Relaxed structures from a DFT study of Cu on Si's site at the Si core of the basal 90° Shockley partial in SiC (P63mc)

They can include metastable forms and reference structures, such as a clean host or a free molecule. Learned potentials proposed many of the starting structures, and made any amorphous part.

The defect in the dipole's cell (C448CuSi447, charge -2, net moment 1 μB), relaxed in r2SCAN:
896
Lattice="19.5527 -20.1928 -1.5565 17.7566 20.1928 1.5522 0 0 12.3107" pbc="T T T"
C 8.89 -5.503 -0.065
C 17.576 -17.966 -0.017
Si 19.363 -17.343 -0.011
C 19.453 -15.449 -0.012
Si 15.932 -14.799 -0.013
Si 21.239 -14.824 -0.012
C 15.969 -12.906 -0.013
C 21.283 -12.921 -0.014
Si 14.202 -12.279 -0.015
Si 19.51 -12.288 -0.013
Si 24.852 -12.308 -0.02
C 14.205 -10.402 -0.015
C 19.521 -10.396 -0.012
C 24.865 -10.399 -0.014
Si 12.429 -9.793 -0.017
Si 17.742 -9.766 -0.013
Si 23.084 -9.754 -0.012
Si 28.433 -9.759 -0.015
C 12.413 -7.916 -0.021
C 17.722 -7.872 -0.012
C 23.077 -7.846 -0.009
C 28.444 -7.836 -0.008
Si 8.884 -7.354 -0.037
Si 14.172 -7.284 -0.014
Si 19.492 -7.239 -0.01
Si 24.86 -7.194 -0.009
Si 30.236 -7.206 -0.013
C 14.131 -5.405 -0.01
C 19.438 -5.35 -0.008
C 24.832 -5.291 -0.003
C 30.266 -5.299 -0.014
Si 10.646 -4.888 -0.02
Si 5.409 -4.812 -0.022
Si 15.877 -4.748 -0.007
Si 21.207 -4.702 -0.01
Si 32.082 -4.691 -0.008
Si 26.627 -4.616 0.033
C 10.654 -3.056 -0.01
C 5.492 -2.925 -0.02
C 15.775 -2.857 0
C 21.089 -2.809 -0.012
C 32.172 -2.791 -0.011
Si 13.992 -2.254 0.002
Si 3.79 -2.238 0.01
Si 19.273 -2.196 -0.006
Si 24.676 -2.099 0.005
Si 30.378 -2.115 -0.023
C 13.786 -0.366 0.026
C 19.056 -0.312 -0.005
C 36.009 -0.304 -0.008
C 26.581 -2.71 0.09
C 4.056 -0.345 0.07
Si 5.931 0.243 0.121
Si 11.993 0.228 0.07
Si 27.176 0.534 0.4
Si 9.407 0.204 1.201
C 8.073 -3.027 1.361
Si 25.081 0.54 1.422
C 8.968 2.095 1.412
C 20.231 -17.98 1.531
Si 22.036 -17.362 1.535
C 22.119 -15.466 1.528
C 16.805 -15.432 1.525
Si 23.917 -14.85 1.521
Si 18.58 -14.809 1.526
C 13.325 -12.882 1.526
C 18.623 -12.912 1.525
C 23.953 -12.94 1.521
Si 16.854 -12.283 1.525
Si 22.177 -12.294 1.525
C 11.549 -10.409 1.523
C 16.86 -10.398 1.525
C 22.191 -10.395 1.526
C 27.54 -10.411 1.523
Si 9.773 -9.807 1.52
Si 15.084 -9.778 1.525
Si 20.409 -9.761 1.527
Si 25.761 -9.752 1.525
C 9.766 -7.94 1.509
C 15.064 -7.893 1.524
C 20.392 -7.861 1.529
C 25.763 -7.834 1.53
Si 11.531 -7.326 1.524
Si 16.826 -7.256 1.527
Si 22.17 -7.221 1.529
Si 27.552 -7.187 1.537
C 6.257 -5.455 1.514
C 11.51 -5.463 1.528
C 16.774 -5.37 1.531
C 22.121 -5.329 1.531
Si 8.03 -4.877 1.456
Si 13.244 -4.787 1.528
Si 18.531 -4.724 1.531
Si 23.899 -4.668 1.53
Si 29.387 -4.657 1.538
C 2.89 -2.87 1.541
C 13.169 -2.896 1.541
C 18.415 -2.832 1.533
C 23.781 -2.777 1.528
C 29.461 -2.767 1.541
Si 6.373 -2.358 1.525
Si 11.398 -2.311 1.525
Si 16.615 -2.216 1.541
Si 21.949 -2.17 1.529
Si 33.117 -2.173 1.53
C 1.346 -0.317 1.549
C 21.69 -0.29 1.526
C 33.366 -0.282 1.503
Si 19.9 0.328 1.537
Si 35.158 0.334 1.525
Si 29.93 0.386 1.529
C 3.352 2.194 1.55
C 14.383 2.177 1.549
C 19.724 2.222 1.54
Si 5.179 2.797 1.543
Si 10.753 2.757 1.514
Si 16.157 2.821 1.544
Si 21.473 2.864 1.536
Si 31.848 2.888 1.54
C 5.248 4.697 1.535
C 10.688 4.659 1.53
C 16.068 4.712 1.541
C 21.394 4.752 1.542
C 31.918 4.778 1.541
Si 7.055 5.309 1.508
Si 12.47 5.315 1.539
Si 17.84 5.354 1.541
Si 23.149 5.404 1.545
Si 28.421 5.453 1.541
C 7.077 7.229 1.527
C 12.444 7.225 1.54
C 17.798 7.251 1.542
C 23.116 7.287 1.544
C 28.424 7.324 1.539
Si 10.655 7.854 1.538
Si 16.014 7.869 1.542
Si 21.342 7.887 1.542
Si 26.649 7.915 1.544
C 10.658 9.769 1.543
C 16.007 9.764 1.544
C 21.328 9.767 1.541
C 26.644 9.78 1.536
Si 14.229 10.402 1.544
Si 19.558 10.396 1.542
Si 24.868 10.383 1.537
C 14.253 12.307 1.548
C 19.572 12.288 1.544
C 24.866 12.253 1.533
Si 16.039 12.93 1.547
Si 21.347 12.899 1.541
C 16.097 14.823 1.55
C 21.39 14.782 1.542
Si 17.89 15.451 1.549
C 27.562 -5.279 1.551
Si 27.662 -2.094 1.601
C 11.156 -0.421 1.591
C 16.393 -0.33 1.557
Si 3.15 0.303 1.566
Si 14.574 0.284 1.582
C 30.08 2.285 1.554
C 24.9 2.398 1.552
Si 26.658 2.99 1.592
C 26.659 4.853 1.571
C 18.006 17.346 1.555
Si 16.253 17.995 1.552
C 6.746 -0.522 1.758
C 28.171 -0.246 1.755
C 8.278 -0.527 2.471
Si 8.809 -2.358 2.905
Si 8.884 -7.341 3.044
C 8.879 -5.478 3.018
Si 10.619 -4.832 3.048
Si 24.681 -2.112 3.042
C 24.378 -0.235 3.005
C 30.823 -0.248 3.024
Si 22.55 0.359 3.048
Si 7.941 2.719 2.971
C 7.954 4.641 3.026
C 17.576 -17.964 3.064
Si 19.362 -17.342 3.068
C 19.452 -15.448 3.066
Si 15.945 -14.784 3.065
Si 21.238 -14.823 3.065
C 15.977 -12.896 3.065
C 21.282 -12.921 3.064
Si 14.206 -12.28 3.066
Si 19.509 -12.288 3.065
Si 24.854 -12.31 3.058
C 14.207 -10.403 3.064
C 19.52 -10.396 3.066
C 24.867 -10.4 3.064
Si 12.431 -9.796 3.062
Si 17.741 -9.767 3.065
Si 23.085 -9.754 3.065
Si 28.433 -9.759 3.066
C 12.419 -7.925 3.057
C 17.721 -7.874 3.066
C 23.077 -7.845 3.068
C 28.444 -7.837 3.076
Si 14.174 -7.285 3.062
Si 19.491 -7.24 3.068
Si 24.861 -7.195 3.068
Si 30.236 -7.204 3.079
C 14.135 -5.406 3.063
C 19.436 -5.351 3.07
C 24.833 -5.29 3.069
C 30.266 -5.292 3.09
Si 5.409 -4.818 3.064
Si 15.877 -4.746 3.07
Si 21.204 -4.704 3.069
Si 32.088 -4.695 3.078
Si 26.625 -4.615 3.075
C 5.497 -2.939 3.072
C 10.576 -2.936 3.055
C 15.772 -2.852 3.077
C 21.083 -2.813 3.069
C 32.187 -2.803 3.083
C 26.571 -2.689 3.075
Si 3.785 -2.247 3.08
Si 13.983 -2.248 3.085
Si 19.27 -2.197 3.073
Si 30.41 -2.108 3.078
C 13.701 -0.366 3.139
C 3.973 -0.349 3.11
C 19.047 -0.313 3.072
C 36.009 -0.302 3.074
Si 5.765 0.241 3.145
Si 0.503 0.321 3.092
Si 17.252 0.311 3.085
Si 32.563 0.358 3.056
C 6.067 2.131 3.066
C 11.663 2.119 3.085
C 17.07 2.204 3.081
C 22.347 2.249 3.08
C 32.71 2.255 3.074
C 27.524 2.38 3.14
Si 13.455 2.782 3.089
Si 18.828 2.842 3.077
Si 24.067 2.934 3.097
Si 34.479 2.868 3.075
Si 29.273 2.994 3.088
C 13.377 4.68 3.08
C 18.74 4.731 3.079
C 24.024 4.809 3.097
C 29.297 4.852 3.078
Si 9.758 5.279 3.064
Si 15.159 5.334 3.081
Si 20.502 5.373 3.08
Si 25.78 5.448 3.1
Si 31.065 5.432 3.079
C 9.758 7.206 3.075
C 15.122 7.238 3.081
C 20.461 7.264 3.08
C 25.766 7.319 3.086
Si 7.977 7.864 3.069
Si 13.334 7.86 3.081
Si 18.684 7.878 3.08
Si 23.993 7.905 3.082
Si 29.307 7.916 3.078
C 13.333 9.765 3.084
C 18.672 9.766 3.081
C 23.982 9.774 3.077
Si 11.553 10.419 3.083
Si 16.899 10.399 3.082
Si 22.211 10.391 3.079
C 11.571 12.338 3.089
C 16.919 12.297 3.085
C 22.217 12.273 3.079
Si 18.699 12.919 3.084
Si 23.991 12.868 3.072
Si 13.367 12.951 3.087
C 13.415 14.848 3.089
C 18.754 14.808 3.087
Si 20.539 15.428 3.084
Si 15.221 15.468 3.089
C 15.333 17.364 3.091
Si 18.911 17.98 3.094
Si 11.823 0.219 3.186
Si 27.874 0.563 3.444
Si 8.34 0.213 4.293
C 8.058 -3.006 4.495
Si 29.973 0.537 4.491
C 8.795 2.081 4.502
C 20.228 -17.978 4.607
Si 22.033 -17.359 4.61
C 22.117 -15.464 4.603
C 16.805 -15.433 4.604
Si 18.579 -14.81 4.606
Si 23.916 -14.849 4.596
C 13.322 -12.887 4.604
C 18.623 -12.913 4.604
C 23.952 -12.939 4.597
Si 16.854 -12.283 4.605
Si 22.177 -12.294 4.602
C 11.55 -10.409 4.6
C 16.86 -10.397 4.605
C 22.191 -10.395 4.604
C 27.539 -10.412 4.6
Si 9.773 -9.809 4.596
Si 15.084 -9.776 4.603
Si 20.409 -9.76 4.605
Si 25.761 -9.751 4.603
C 9.766 -7.943 4.582
C 15.063 -7.89 4.603
C 20.393 -7.86 4.606
C 25.762 -7.831 4.608
Si 11.53 -7.324 4.588
Si 16.825 -7.256 4.605
Si 22.172 -7.22 4.607
Si 27.547 -7.174 4.614
C 6.258 -5.461 4.596
C 11.509 -5.457 4.581
C 16.773 -5.37 4.608
C 22.126 -5.325 4.608
C 27.537 -5.248 4.625
Si 8.022 -4.868 4.555
Si 13.25 -4.799 4.602
Si 18.53 -4.724 4.61
Si 23.907 -4.664 4.608
Si 29.339 -4.596 4.616
C 2.893 -2.864 4.621
C 13.183 -2.917 4.612
C 18.414 -2.832 4.613
C 23.807 -2.765 4.599
C 29.338 -2.626 4.614
Si 11.417 -2.365 4.625
Si 6.377 -2.299 4.608
Si 16.617 -2.216 4.617
Si 21.956 -2.168 4.604
Si 33.128 -2.172 4.613
C 1.36 -0.316 4.642
C 16.407 -0.331 4.624
C 21.69 -0.29 4.585
C 33.378 -0.282 4.604
Si 14.599 0.286 4.64
Si 19.897 0.328 4.604
Si 35.161 0.336 4.615
Si 25.105 0.39 4.593
C 3.366 2.189 4.634
C 14.399 2.18 4.623
C 19.717 2.221 4.616
C 24.949 2.293 4.624
C 30.141 2.395 4.615
Si 10.684 2.684 4.598
Si 5.199 2.782 4.627
Si 16.165 2.824 4.62
Si 21.464 2.864 4.616
Si 31.887 2.933 4.617
C 10.655 4.618 4.61
C 5.255 4.687 4.615
C 16.072 4.714 4.619
C 21.39 4.753 4.619
C 26.656 4.844 4.638
C 31.94 4.81 4.616
Si 7.062 5.295 4.588
Si 12.453 5.295 4.616
Si 17.843 5.356 4.619
Si 23.14 5.418 4.624
Si 28.421 5.446 4.627
C 7.08 7.221 4.604
C 12.436 7.214 4.618
C 17.799 7.252 4.62
C 23.111 7.296 4.621
C 28.424 7.32 4.619
Si 10.653 7.855 4.615
Si 16.015 7.87 4.62
Si 21.339 7.891 4.62
Si 26.649 7.917 4.621
C 10.658 9.769 4.62
C 16.008 9.764 4.621
C 21.326 9.77 4.619
C 26.644 9.78 4.612
Si 14.23 10.405 4.622
Si 19.557 10.397 4.62
Si 24.869 10.386 4.615
C 14.253 12.309 4.625
C 19.571 12.288 4.622
C 24.867 12.258 4.61
Si 16.04 12.931 4.624
Si 21.346 12.899 4.619
C 16.098 14.824 4.627
C 21.389 14.78 4.621
Si 17.891 15.452 4.627
C 18.007 17.349 4.633
Si 16.254 17.995 4.631
Si 27.366 -2.05 4.674
C 6.594 -0.402 4.687
Si 3.177 0.298 4.667
Si 26.665 2.978 4.666
C 11.026 -0.534 4.835
C 26.858 -0.225 4.754
C 9.484 -0.555 5.512
Si 8.976 -2.387 5.969
C 17.574 -17.965 6.143
Si 19.361 -17.344 6.147
C 19.452 -15.449 6.144
Si 15.931 -14.799 6.142
Si 21.239 -14.824 6.144
C 15.97 -12.905 6.142
C 21.283 -12.922 6.142
Si 14.203 -12.278 6.143
Si 19.51 -12.289 6.143
Si 24.852 -12.308 6.135
C 14.205 -10.401 6.141
C 19.521 -10.396 6.143
C 24.865 -10.399 6.141
Si 12.428 -9.793 6.14
Si 17.742 -9.766 6.144
Si 23.083 -9.754 6.143
Si 28.433 -9.758 6.14
C 12.413 -7.916 6.135
C 17.721 -7.872 6.144
C 23.076 -7.846 6.146
C 28.443 -7.834 6.148
Si 8.884 -7.354 6.119
Si 14.172 -7.284 6.142
Si 19.492 -7.239 6.146
Si 24.859 -7.195 6.148
Si 30.235 -7.203 6.14
C 8.891 -5.503 6.091
C 14.132 -5.405 6.145
C 19.438 -5.35 6.148
C 30.263 -5.294 6.137
Si 10.646 -4.888 6.135
Si 5.409 -4.812 6.133
Si 15.877 -4.748 6.148
Si 21.207 -4.702 6.148
Si 32.08 -4.684 6.147
C 10.654 -3.056 6.145
C 5.491 -2.925 6.136
C 21.089 -2.809 6.147
C 32.168 -2.785 6.14
Si 30.37 -2.089 6.143
C 24.24 -0.258 6.113
C 30.693 -0.208 6.078
Si 22.503 0.351 6.136
Si 32.502 0.369 6.122
C 11.689 2.121 6.141
C 22.343 2.248 6.149
Si 7.952 2.723 6.09
C 7.957 4.644 6.125
Si 9.759 5.283 6.144
Si 7.977 7.864 6.147
C 24.828 -5.291 6.153
Si 26.619 -4.612 6.184
C 15.776 -2.857 6.156
C 26.553 -2.7 6.233
Si 13.992 -2.254 6.158
Si 3.79 -2.238 6.166
Si 19.273 -2.196 6.151
Si 24.651 -2.112 6.168
C 13.786 -0.366 6.182
C 4.055 -0.345 6.226
C 19.058 -0.311 6.156
C 36.009 -0.303 6.154
Si 11.993 0.228 6.226
Si 0.494 0.322 6.169
Si 17.247 0.311 6.167
C 6.098 2.14 6.183
C 17.069 2.204 6.163
C 32.703 2.258 6.152
C 27.506 2.374 6.203
Si 13.467 2.794 6.153
Si 18.829 2.84 6.159
Si 24.069 2.935 6.153
Si 29.259 2.946 6.171
Si 34.475 2.866 6.157
C 13.382 4.687 6.155
C 18.74 4.729 6.159
C 24.023 4.81 6.152
C 29.29 4.827 6.162
Si 15.162 5.338 6.156
Si 20.504 5.371 6.16
Si 31.057 5.422 6.158
Si 25.78 5.452 6.171
C 9.758 7.209 6.152
C 15.124 7.239 6.158
C 20.462 7.263 6.159
C 25.764 7.323 6.158
Si 13.335 7.859 6.156
Si 18.685 7.878 6.159
Si 23.993 7.906 6.159
Si 29.308 7.917 6.158
C 13.334 9.763 6.159
C 18.672 9.766 6.159
C 23.982 9.776 6.155
Si 11.556 10.415 6.16
Si 16.899 10.399 6.161
Si 22.211 10.391 6.157
C 11.577 12.328 6.165
C 16.919 12.297 6.163
C 22.217 12.272 6.157
Si 13.369 12.95 6.166
Si 18.699 12.919 6.162
Si 23.992 12.866 6.152
C 13.42 14.846 6.17
C 18.754 14.81 6.165
Si 20.539 15.431 6.163
Si 15.224 15.467 6.167
C 15.34 17.363 6.17
Si 18.912 17.981 6.175
Si 5.931 0.243 6.277
Si 27.184 0.546 6.476
Si 9.407 0.204 7.356
C 8.073 -3.027 7.517
Si 8.03 -4.877 7.611
C 28.214 -0.319 7.642
Si 25.122 0.548 7.569
C 8.968 2.095 7.567
C 20.229 -17.981 7.688
Si 22.035 -17.363 7.691
C 22.118 -15.466 7.684
C 16.801 -15.435 7.681
Si 23.917 -14.851 7.677
Si 18.576 -14.811 7.682
C 13.328 -12.882 7.681
C 18.622 -12.913 7.681
C 23.953 -12.94 7.676
Si 16.853 -12.285 7.681
Si 22.177 -12.295 7.68
C 11.55 -10.41 7.679
C 16.859 -10.399 7.681
C 22.191 -10.395 7.682
C 27.54 -10.411 7.678
Si 9.773 -9.81 7.676
Si 15.083 -9.778 7.681
Si 20.408 -9.761 7.683
Si 25.76 -9.751 7.681
C 9.765 -7.942 7.665
C 15.064 -7.893 7.68
C 20.392 -7.862 7.684
C 25.763 -7.834 7.685
Si 11.53 -7.327 7.679
Si 16.826 -7.257 7.683
Si 22.17 -7.222 7.685
Si 27.55 -7.181 7.692
C 6.257 -5.455 7.67
C 11.51 -5.464 7.683
C 16.774 -5.371 7.686
C 22.121 -5.33 7.687
C 27.558 -5.27 7.703
Si 13.244 -4.788 7.684
Si 18.531 -4.724 7.687
Si 23.899 -4.669 7.691
Si 29.389 -4.658 7.696
C 2.89 -2.87 7.696
C 13.169 -2.896 7.696
C 18.415 -2.832 7.69
C 23.782 -2.778 7.695
C 29.469 -2.784 7.699
Si 6.373 -2.358 7.681
Si 11.398 -2.311 7.68
Si 16.615 -2.216 7.697
Si 21.952 -2.17 7.691
Si 33.109 -2.171 7.686
Si 27.68 -2.064 7.732
C 11.156 -0.421 7.747
C 1.345 -0.317 7.707
C 16.393 -0.331 7.714
C 21.701 -0.29 7.693
C 33.35 -0.28 7.668
Si 3.15 0.303 7.723
Si 14.574 0.284 7.738
Si 19.906 0.328 7.699
Si 35.147 0.335 7.686
Si 29.877 0.389 7.662
C 3.352 2.194 7.706
C 14.383 2.177 7.705
C 19.727 2.222 7.697
C 30.079 2.287 7.696
C 24.908 2.398 7.696
Si 5.179 2.797 7.699
Si 10.753 2.757 7.67
Si 16.157 2.821 7.701
Si 21.478 2.863 7.696
Si 31.838 2.887 7.693
C 5.247 4.697 7.69
C 10.688 4.659 7.686
C 16.068 4.712 7.697
C 21.397 4.751 7.698
C 31.919 4.78 7.694
C 26.653 4.874 7.704
Si 7.055 5.308 7.663
Si 12.47 5.316 7.694
Si 17.841 5.354 7.697
Si 23.153 5.403 7.704
Si 28.422 5.451 7.704
C 7.077 7.229 7.682
C 12.444 7.225 7.696
C 17.798 7.251 7.697
C 23.118 7.287 7.699
C 28.426 7.326 7.695
Si 10.654 7.855 7.693
Si 16.014 7.87 7.698
Si 21.344 7.887 7.698
Si 26.65 7.911 7.699
C 10.658 9.77 7.698
C 16.007 9.764 7.699
C 21.328 9.767 7.696
C 26.644 9.779 7.691
Si 14.229 10.403 7.7
Si 19.559 10.396 7.698
Si 24.868 10.383 7.693
C 14.253 12.307 7.704
C 19.572 12.288 7.7
C 24.866 12.253 7.689
Si 16.04 12.931 7.703
Si 21.347 12.899 7.697
C 16.097 14.824 7.706
C 21.39 14.782 7.698
Si 17.89 15.451 7.705
C 18.006 17.347 7.711
Si 16.253 17.995 7.709
Si 26.671 3.003 7.757
C 6.746 -0.522 7.913
C 8.278 -0.527 8.626
Si 8.809 -2.358 9.06
Si 7.941 2.719 9.127
C 17.567 -17.966 9.219
Si 19.357 -17.343 9.223
C 19.449 -15.449 9.221
Si 15.936 -14.792 9.22
Si 21.236 -14.823 9.22
C 15.975 -12.901 9.221
C 21.281 -12.921 9.219
Si 14.205 -12.282 9.22
Si 19.508 -12.289 9.22
Si 24.854 -12.31 9.213
C 14.207 -10.404 9.221
C 19.52 -10.396 9.221
C 24.867 -10.4 9.219
Si 12.431 -9.798 9.217
Si 17.741 -9.768 9.221
Si 23.085 -9.754 9.221
Si 28.433 -9.758 9.22
C 12.419 -7.926 9.213
C 17.721 -7.874 9.222
C 23.078 -7.845 9.223
C 28.443 -7.835 9.23
Si 8.884 -7.341 9.199
Si 14.174 -7.285 9.217
Si 19.491 -7.24 9.223
Si 24.862 -7.192 9.224
Si 30.236 -7.206 9.235
C 8.879 -5.479 9.174
C 14.134 -5.406 9.219
C 19.437 -5.351 9.226
C 24.837 -5.289 9.226
C 30.266 -5.303 9.247
Si 5.409 -4.818 9.219
Si 10.619 -4.832 9.203
Si 15.877 -4.746 9.225
Si 21.205 -4.704 9.226
Si 32.083 -4.693 9.232
Si 26.63 -4.6 9.234
C 5.497 -2.939 9.227
C 10.576 -2.936 9.21
C 15.772 -2.853 9.233
C 21.085 -2.814 9.228
C 32.179 -2.801 9.236
C 26.585 -2.679 9.227
Si 3.785 -2.248 9.235
Si 13.983 -2.248 9.24
Si 19.272 -2.198 9.23
Si 24.709 -2.106 9.204
Si 30.389 -2.112 9.234
C 19.05 -0.314 9.229
C 36 -0.302 9.232
C 24.434 -0.23 9.165
C 30.759 -0.249 9.181
Si 0.498 0.32 9.249
Si 17.254 0.311 9.241
Si 22.585 0.36 9.211
Si 32.516 0.36 9.215
C 6.068 2.131 9.222
C 11.663 2.119 9.241
C 17.072 2.204 9.237
C 22.359 2.249 9.236
C 32.694 2.253 9.23
Si 13.455 2.782 9.244
Si 18.831 2.842 9.234
Si 34.466 2.866 9.231
Si 29.224 2.959 9.23
C 7.954 4.641 9.181
C 13.377 4.68 9.235
C 18.741 4.731 9.235
C 29.305 4.847 9.233
Si 9.758 5.279 9.22
Si 15.159 5.335 9.237
Si 20.505 5.373 9.236
Si 31.059 5.428 9.233
C 9.758 7.207 9.23
C 15.122 7.238 9.237
C 20.463 7.264 9.236
C 25.769 7.316 9.243
Si 7.977 7.865 9.225
Si 13.334 7.861 9.237
Si 18.685 7.878 9.236
Si 23.997 7.902 9.238
Si 29.31 7.913 9.235
C 13.332 9.765 9.239
C 18.672 9.766 9.236
C 23.983 9.773 9.233
Si 11.553 10.42 9.237
Si 16.899 10.399 9.238
Si 22.212 10.39 9.235
C 11.57 12.339 9.242
C 16.919 12.297 9.24
C 22.217 12.272 9.235
Si 18.699 12.919 9.239
Si 23.991 12.868 9.228
Si 13.365 12.953 9.241
C 13.413 14.85 9.243
C 18.754 14.808 9.242
Si 20.538 15.428 9.24
Si 15.219 15.47 9.244
C 15.328 17.366 9.245
C 13.7 -0.366 9.295
C 3.973 -0.349 9.265
Si 5.765 0.24 9.301
Si 11.823 0.219 9.342
C 27.503 2.454 9.257
Si 24.087 2.927 9.254
C 24.031 4.806 9.252
Si 25.791 5.44 9.257
Si 18.91 17.98 9.25
Cu 27.798 0.463 9.496
Si 8.34 0.213 10.448
C 9.767 -7.944 10.737
Si 11.53 -7.324 10.743
C 11.509 -5.458 10.736
Si 8.022 -4.868 10.71
C 8.059 -3.006 10.65
C 21.701 -0.29 10.737
Si 29.882 0.503 10.663
C 8.796 2.081 10.657
Si 7.062 5.295 10.743
C 20.228 -17.979 10.761
Si 22.032 -17.36 10.764
C 22.117 -15.465 10.758
C 16.8 -15.437 10.759
Si 18.576 -14.812 10.761
Si 23.916 -14.849 10.751
C 13.322 -12.891 10.76
C 18.621 -12.914 10.76
C 23.952 -12.939 10.752
Si 16.853 -12.285 10.76
Si 22.177 -12.294 10.757
C 11.55 -10.41 10.756
C 16.859 -10.398 10.76
C 22.191 -10.395 10.759
C 27.539 -10.412 10.755
Si 9.774 -9.81 10.751
Si 15.083 -9.776 10.758
Si 20.409 -9.76 10.76
Si 25.761 -9.751 10.758
C 15.063 -7.891 10.758
C 20.394 -7.859 10.762
C 25.762 -7.832 10.763
Si 16.825 -7.256 10.761
Si 22.173 -7.218 10.762
Si 27.546 -7.173 10.768
C 6.258 -5.461 10.751
C 16.773 -5.37 10.764
C 22.129 -5.323 10.764
C 27.539 -5.251 10.782
Si 13.25 -4.799 10.758
Si 18.53 -4.725 10.765
Si 23.913 -4.659 10.763
Si 29.343 -4.604 10.772
C 2.892 -2.865 10.776
C 13.183 -2.918 10.768
C 18.413 -2.833 10.768
C 23.819 -2.761 10.755
C 29.353 -2.657 10.774
Si 11.417 -2.365 10.781
Si 6.377 -2.299 10.763
Si 16.616 -2.217 10.772
Si 21.967 -2.167 10.759
Si 33.121 -2.175 10.764
Si 27.402 -2.01 10.82
C 6.595 -0.402 10.842
C 1.36 -0.317 10.796
C 16.406 -0.331 10.778
C 33.35 -0.284 10.759
Si 3.177 0.298 10.821
Si 14.599 0.286 10.795
Si 19.905 0.328 10.757
Si 35.145 0.335 10.77
Si 25.203 0.397 10.753
C 3.366 2.188 10.789
C 14.399 2.18 10.778
C 19.723 2.221 10.771
C 24.96 2.292 10.785
C 30.102 2.362 10.771
Si 10.684 2.684 10.753
Si 5.199 2.782 10.782
Si 16.165 2.824 10.775
Si 21.472 2.863 10.77
Si 26.69 2.949 10.785
Si 31.853 2.914 10.768
C 10.655 4.619 10.765
C 5.255 4.687 10.77
C 16.072 4.714 10.774
C 21.394 4.753 10.773
C 26.658 4.84 10.808
C 31.931 4.798 10.772
Si 12.453 5.295 10.771
Si 17.843 5.356 10.774
Si 23.146 5.415 10.778
Si 28.422 5.435 10.776
C 7.08 7.221 10.759
C 12.436 7.214 10.773
C 17.799 7.252 10.775
C 23.114 7.294 10.776
C 28.426 7.315 10.775
Si 10.652 7.855 10.77
Si 16.015 7.87 10.775
Si 21.342 7.89 10.775
Si 26.652 7.909 10.778
C 10.658 9.77 10.775
C 16.007 9.765 10.776
C 21.327 9.769 10.774
C 26.644 9.776 10.769
Si 14.23 10.405 10.776
Si 19.558 10.397 10.775
Si 24.87 10.383 10.77
C 14.252 12.31 10.779
C 19.571 12.287 10.777
C 24.868 12.257 10.766
Si 16.039 12.932 10.779
Si 21.346 12.898 10.775
C 16.096 14.825 10.781
C 21.389 14.78 10.776
Si 17.89 15.452 10.782
C 18.004 17.35 10.788
Si 16.249 17.995 10.786
C 11.026 -0.535 10.991
C 26.914 -0.263 11.078
C 9.484 -0.555 11.667
Si 8.976 -2.387 12.125
Si 7.952 2.723 12.245
C 24.252 -0.247 12.258
C 30.658 -0.23 12.251
Si 0.494 0.322 12.321
Si 17.247 0.31 12.32
Si 22.512 0.354 12.284
Si 32.483 0.363 12.281
C 6.098 2.14 12.338
C 11.689 2.121 12.296
C 17.069 2.204 12.317
C 22.347 2.251 12.305
C 32.688 2.251 12.306
Si 13.467 2.794 12.308
Si 18.83 2.84 12.312
Si 24.076 2.933 12.3
Si 29.247 2.934 12.323
Si 34.466 2.863 12.31
C 7.957 4.644 12.28
C 13.382 4.687 12.31
C 18.741 4.729 12.313
C 24.026 4.809 12.311
C 29.289 4.817 12.321
Si 9.759 5.283 12.299
Si 15.162 5.338 12.311
Si 20.504 5.372 12.313
Si 25.785 5.442 12.328
Si 31.054 5.416 12.31
C 9.759 7.209 12.307
C 15.124 7.239 12.313
C 20.462 7.263 12.314
C 25.766 7.317 12.321
Si 7.977 7.864 12.302
Si 13.335 7.859 12.311
Si 18.685 7.878 12.314
Si 23.995 7.903 12.315
Si 29.308 7.914 12.31
C 13.335 9.762 12.314
C 18.672 9.766 12.314
C 23.983 9.773 12.31
Si 11.556 10.414 12.315
Si 16.899 10.399 12.315
Si 22.212 10.39 12.312
C 11.577 12.325 12.321
C 16.919 12.298 12.318
C 22.217 12.272 12.312
Si 13.368 12.949 12.32
Si 18.699 12.919 12.317
Si 23.992 12.865 12.306
C 13.419 14.845 12.324
C 18.754 14.81 12.319
Si 20.539 15.431 12.318
Si 15.222 15.467 12.322
C 15.335 17.363 12.325
Si 18.912 17.98 12.33
C 27.5 2.357 12.386
